Relaxed surfaces of ZnReO3F3 (Pmn21)

Miller indices refer to the conventional cell with roughly a = 5.5 Å, b = 5.5 Å, c = 7.8 Å. A slab's termination, or an adsorbate's site, needn't be the most stable one. Unless it was free, the lattice is the bulk crystal's, which may come from another functional.

A (100) slab (12 F, 12 O, 4 Re and 4 Zn atoms), relaxed in r2SCAN+rVV10 with the first 12 atoms held:
32
Lattice="5.4411 0 0 0 7.7196 0 0 0 25.3926" pbc="T T F"
Re 3.867 0.179 11.326
O 4.13 1.874 11.326
Zn 4.118 3.904 11.326
F 4.162 5.906 11.326
F 5.41 7.693 12.59
O 2.786 0.007 12.653
O 2.656 3.867 12.739
F 0.031 3.833 12.803
Zn 1.323 0.044 14.066
F 1.279 2.047 14.066
Re 1.574 4.039 14.066
O 1.311 5.734 14.066
O 2.452 3.814 7.106
F 5.332 3.726 7.675
O 1.339 5.875 8.357
F 1.386 1.894 8.528
Re 1.54 4.13 8.481
Zn 1.352 0.035 8.752
O 2.732 3.949 9.739
O 2.855 7.693 9.952
F 0.232 3.919 10.073
F 5.414 7.667 10.085
F 5.209 0.059 15.32
F 0.027 3.807 15.308
O 2.586 3.833 15.441
O 2.71 0.089 15.654
Zn 4.089 3.895 16.641
Re 3.901 0.27 16.912
F 4.055 5.754 16.865
O 4.102 2.015 17.036
F 0.109 7.586 17.718
O 2.989 7.674 18.287

A (100) slab (18 F, 18 O, 6 Re and 6 Zn atoms), relaxed in r2SCAN+rVV10 with the first 20 atoms held:
48
Lattice="5.4411 0 0 0 7.7196 0 0 0 30.8721" pbc="T T F"
F 5.41 7.693 12.59
O 2.786 0.007 12.653
O 2.656 3.867 12.739
F 0.031 3.833 12.803
Zn 1.323 0.044 14.066
F 1.279 2.047 14.066
Re 1.574 4.039 14.066
O 1.311 5.734 14.066
F 0.031 3.833 15.329
O 2.656 3.867 15.393
O 2.786 0.007 15.479
F 5.41 7.693 15.543
Re 3.867 0.179 16.806
O 4.13 1.874 16.806
Zn 4.118 3.904 16.806
F 4.162 5.906 16.806
O 2.786 0.007 18.133
F 5.41 7.693 18.069
O 2.656 3.867 18.219
F 0.031 3.833 18.283
O 2.448 3.786 7.059
F 5.347 3.667 7.669
O 1.338 5.86 8.298
Re 1.555 4.12 8.442
F 1.45 1.871 8.566
Zn 1.4 0.01 8.793
O 2.774 3.979 9.682
O 2.915 7.564 9.97
F 0.278 3.925 10.054
F 0.025 7.599 10.124
Zn 4.112 3.883 11.221
O 4.114 1.835 11.265
Re 3.897 0.136 11.359
F 4.19 5.878 11.449
F 1.251 2.018 19.423
Re 1.544 3.995 19.514
O 1.327 5.695 19.608
Zn 1.329 0.023 19.651
F 5.416 3.739 20.748
F 5.163 0.066 20.818
O 2.526 3.705 20.902
O 2.668 0.119 21.19
Zn 4.041 3.87 22.079
F 3.991 5.731 22.306
Re 3.886 0.261 22.43
O 4.103 2 22.574
F 0.094 7.527 23.203
O 2.993 7.646 23.813
